Relaxed surfaces of TiNbGaGe3 (C2)

Miller indices refer to the conventional cell with roughly a = 5.1 Å, b = 8.6 Å, c = 5.1 Å, beta = 119.8°. A slab's termination, or an adsorbate's site, needn't be the most stable one. Unless it was free, the lattice is the bulk crystal's, which may come from another functional.

A (110) slab (8 Ga, 24 Ge, 8 Nb and 8 Ti atoms), relaxed in r2SCAN with the first 22 atoms held:
48
Lattice="5.0711 0 0 2.4798 9.6873 0 0 0 30.4651" pbc="T T F"
Ge 1.296 2.225 12.316
Ge 2.536 7.068 12.316
Ti 3.831 2.846 12.633
Ti 5.071 7.69 12.633
Nb 1.296 4.77 13.614
Nb 2.536 9.614 13.614
Ge 2.591 0.539 13.927
Ge 3.831 5.383 13.927
Ge 5.127 2.494 14.924
Ge 6.367 7.338 14.924
Ga 2.591 3.099 15.233
Ga 3.831 7.942 15.233
Ge 3.887 0.224 16.237
Ge 5.127 5.068 16.237
Ti 1.351 0.846 16.554
Ti 2.591 5.689 16.554
Nb 3.887 2.77 17.536
Nb 5.127 7.614 17.536
Ge 1.351 3.383 17.848
Ge 2.591 8.226 17.848
Ge 2.647 0.494 18.845
Ge 3.887 5.338 18.845
Ga 6.5 7.241 7.662
Ge 4.982 9.225 8.33
Ge 3.704 4.281 8.411
Ti 6.311 4.851 8.814
Ti 2.486 9.578 8.834
Ge 5.062 2.473 9.545
Nb 3.702 6.798 9.598
Nb 2.512 1.938 9.701
Ge 6.228 7.421 10.166
Ge 2.546 4.461 10.991
Ge 3.82 9.346 10.996
Ga 3.862 0.316 11.311
Ga 5.037 5.099 11.298
Ga 5.169 1.1 19.17
Ga 6.404 5.939 19.189
Ge 3.909 7.879 20.038
Ge 2.651 3.072 20.252
Ti 5.18 3.661 20.434
Ti 6.435 8.547 20.526
Nb 1.501 0.742 21.402
Nb 2.698 5.647 21.441
Ge 4.073 1.32 21.777
Ge 5.285 6.059 21.863
Ge 3.524 8.061 22.497
Ge 1.366 3.171 22.917
Ga 3.963 3.827 23.035

A (110) slab (4 Ga, 12 Ge, 4 Nb and 4 Ti atoms), relaxed in r2SCAN with the first 10 atoms held:
24
Lattice="4.9998 0 0 -1.2576 4.9127 0 0 0 29.4606" pbc="T T F"
Ti 1.293 3.006 11.628
Nb 0.057 0.072 12.61
Ge 3.835 2.377 12.922
Ge 1.312 4.348 13.92
Ga 1.355 1.742 14.228
Ge 3.819 3.71 15.233
Ti 3.845 1.099 15.549
Nb 1.352 3.079 16.531
Ge 1.388 0.47 16.844
Ge 3.865 2.442 17.841
Ge -0.147 2.567 7.397
Ti 0.063 0.063 7.844
Ge 1.327 4.313 8.516
Nb 2.469 1.975 8.694
Ge 0.012 1.417 9.994
Ga 3.726 3.678 10.303
Ge 2.521 0.691 11.232
Ga 2.664 4.74 18.162
Ge 1.38 1.816 19.24
Ti 0.161 4.125 19.39
Nb 3.885 1.195 20.434
Ge 2.746 3.548 20.769
Ge 1.449 0.603 21.844
Ga 0.114 2.996 22.041

A (130) slab (5 Ga, 15 Ge, 5 Nb and 5 Ti atoms), relaxed in r2SCAN with the first 12 atoms held:
30
Lattice="5.0711 0 0 -1.3514 7.8877 0 0 0 25.0113" pbc="T T F"
Ge 1.24 1.042 10.374
Ti 2.48 3.687 10.397
Ga 3.72 6.299 10.371
Ge 3.775 2.242 12.211
Nb -0.056 4.868 12.206
Ge 1.184 7.508 12.222
Ti 0 0.002 12.805
Ga 1.24 2.614 12.779
Ge 2.48 5.245 12.782
Nb 2.536 1.183 14.614
Ge 3.775 3.823 14.63
Ge -0.056 6.445 14.619
Ge 0.095 1.731 7.393
Ge 2.41 7.033 7.393
Ge 3.713 4.841 7.645
Nb 1.193 4.41 7.66
Ga 2.598 2.164 7.946
Ti -0.096 7.341 8.064
Nb 3.777 0.649 9.785
Ge -0.069 3.29 9.774
Ge 1.202 5.948 9.858
Ga 2.448 6.778 15.093
Ge 0.018 1.573 15.199
Ti 1.261 4.209 15.23
Nb 3.751 5.388 16.879
Ge 2.551 2.751 17.079
Ge -0.132 7.878 17.16
Ti 3.734 0.432 17.349
Ga 0.033 3.121 17.529
Ge 1.249 5.704 17.614

A (11-1) slab (8 Ga, 24 Ge, 8 Nb and 8 Ti atoms), relaxed in r2SCAN with the first 22 atoms held:
48
Lattice="5.1081 0 0 2.5725 9.6728 0 0 0 30.3749" pbc="T T F"
Ge 2.554 3.23 11.636
Ge 6.394 8.066 11.636
Ga 1.268 0.27 12.587
Ga 5.108 5.107 12.587
Nb 3.822 0.943 12.927
Nb 2.554 5.779 12.927
Ti 1.268 2.865 13.901
Ti 5.108 7.701 13.901
Ge 3.822 3.514 14.23
Ge 2.554 8.351 14.23
Ge 2.536 0.569 15.187
Ge 6.376 5.405 15.187
Ge 5.09 1.255 15.535
Ge 3.822 6.092 15.535
Ga 2.536 3.132 16.486
Ga 6.376 7.969 16.486
Nb 5.09 3.805 16.826
Nb 3.822 8.641 16.826
Ti 3.803 0.89 17.799
Ti 2.536 5.727 17.799
Ge 1.249 1.54 18.128
Ge 5.09 6.376 18.128
Ge 2.914 4.324 7.448
Ge 5.245 5.385 7.779
Ge 1.925 0.425 7.971
Ga 3.894 2.192 8.612
Ga 2.606 7.152 8.779
Nb 1.293 2.899 9.009
Nb 5.139 7.798 9.106
Ti 0.01 -0.001 9.989
Ti 3.818 4.876 10.045
Ge 6.376 5.458 10.268
Ge 2.573 0.685 10.397
Ge 5.098 2.564 11.266
Ge 3.854 7.39 11.321
Ge 3.773 3.443 19.11
Ge 2.596 8.214 19.1
Ge 1.267 4.136 19.447
Ge 5.162 8.939 19.439
Ga 4.981 1.117 20.183
Nb 6.364 6.668 20.701
Nb 2.445 1.801 20.789
Ga 3.841 6.087 20.891
Ti 5.027 3.683 21.605
Ti 3.769 8.697 21.593
Ge 2.383 4.359 21.98
Ge 6.256 9.032 22.1
Ge 5.314 1.309 22.623

A (13-1) slab (5 Ga, 15 Ge, 5 Nb and 5 Ti atoms), relaxed in r2SCAN with the first 12 atoms held:
30
Lattice="5.1081 0 0 1.3048 7.8478 0 0 0 25.0359" pbc="T T F"
Ge 2.554 0.402 10.427
Nb 1.286 3.015 10.422
Ge 5.127 5.641 10.438
Ge 5.108 1.567 12.198
Ti 3.84 4.199 12.222
Ga 2.573 6.798 12.195
Ge 2.554 1.99 12.841
Ge 1.286 4.599 12.83
Nb 5.127 7.212 12.825
Ti 1.268 0.549 14.624
Ga 5.108 3.147 14.598
Ge 3.84 5.765 14.601
Ge 3.871 0.952 7.367
Ga 1.332 6.336 7.42
Ti 2.471 3.72 7.639
Ge 5.04 4.195 7.845
Ge 1.3 1.433 8.027
Nb 3.844 6.667 8.181
Ga 3.868 2.567 9.709
Ti 0.014 0.005 9.826
Ge 2.543 5.24 9.892
Nb 2.549 3.573 15.246
Ge 1.309 6.163 15.207
Ge 3.823 0.993 15.258
Ge 1.293 2.119 16.98
Ti 5.079 4.747 16.966
Ga 3.871 7.264 17.048
Nb 1.322 7.757 17.4
Ge 3.891 2.485 17.648
Ge 2.481 5.156 17.653

A (010) slab (4 Ga, 12 Ge, 4 Nb and 4 Ti atoms), relaxed in r2SCAN with the first 12 atoms held:
24
Lattice="5.0711 0 0 2.4798 4.402 0 0 0 31.2694" pbc="T T F"
Ge 3.775 2.201 11.705
Ti 1.24 2.201 12.402
Ge 2.536 0 13.13
Ga 0 0 13.809
Nb 3.775 2.201 14.562
Ge 1.24 2.201 15.25
Ge 2.536 0 16.019
Ti 0 0 16.717
Ge 3.775 2.201 17.445
Ga 1.24 2.201 18.123
Nb 2.536 0 18.877
Ge 0 0 19.565
Ge 2.536 0 7.533
Ti 0 0 8.254
Ge 3.775 2.201 8.663
Ga 1.24 2.201 9.35
Nb 2.536 0 10.316
Ge 0 0 10.986
Ge 3.775 2.201 20.297
Ti 1.24 2.201 20.953
Ge 2.536 0 21.899
Ga 0 0 22.526
Nb 3.775 2.201 23.023
Ge 1.24 2.201 23.727

A (100) slab (5 Ga, 15 Ge, 5 Nb and 5 Ti atoms), relaxed in r2SCAN:
30
Lattice="5.0711 0 0 0 8.6293 0 0 0 23.584" pbc="T T F"
Ge 4.927 2.656 7.326
Ge 2.304 4.828 7.356
Ga 4.594 5.99 7.399
Ge 2.561 8.066 7.362
Ti 0.026 0.026 7.534
Nb 2.432 2.128 7.526
Ge 1.272 3.602 9.548
Nb 1.273 6.468 9.466
Ge 1.32 0.743 9.632
Ga 3.852 1.413 9.622
Ti 3.851 4.314 9.559
Ge 3.787 7.204 9.656
Ti 2.591 0.02 11.792
Nb 0.056 2.172 11.792
Ge 2.591 2.926 11.792
Ge 0.056 5.035 11.792
Ga 2.591 5.729 11.792
Ge 0.056 7.924 11.792
Ge 1.396 7.204 13.928
Ge 3.863 0.743 13.952
Ga 1.331 1.413 13.962
Ge 3.91 3.602 14.036
Ti 1.331 4.314 14.025
Nb 3.91 6.468 14.118
Ti 0.086 0.026 16.05
Nb 2.751 2.128 16.058
Ge 2.879 4.828 16.228
Ga 0.589 5.99 16.185
Ge 2.622 8.066 16.222
Ge 0.256 2.656 16.258

A (10-1) slab (5 Ga, 15 Ge, 5 Nb and 5 Ti atoms), relaxed in r2SCAN:
30
Lattice="5.1081 0 0 0 8.6293 0 0 0 23.5203" pbc="T T F"
Ge 2.594 0.56 7.309
Ga 0.067 5.908 7.34
Ge 2.837 3.895 7.362
Ge 0.57 2.566 7.498
Nb 2.597 6.544 7.529
Ti 0.013 8.619 7.517
Nb 3.829 2.176 9.466
Ti 1.253 4.321 9.547
Ge 3.845 5.057 9.539
Ge 1.259 7.182 9.627
Ge 3.793 7.925 9.608
Ga 1.315 1.37 9.675
Ge 5.09 0.747 11.76
Ge 2.536 2.868 11.76
Ge 5.09 3.612 11.76
Ga 2.536 5.646 11.76
Nb 5.09 6.454 11.76
Ti 2.536 8.628 11.76
Ga 3.756 1.37 13.845
Ge 3.812 7.182 13.894
Ge 1.278 7.925 13.913
Ti 3.818 4.321 13.973
Ge 1.226 5.057 13.981
Nb 1.243 2.176 14.054
Ge 4.501 2.566 16.022
Nb 2.475 6.544 15.991
Ti 5.058 8.619 16.003
Ge 2.477 0.56 16.212
Ge 2.234 3.895 16.158
Ga 5.004 5.908 16.18
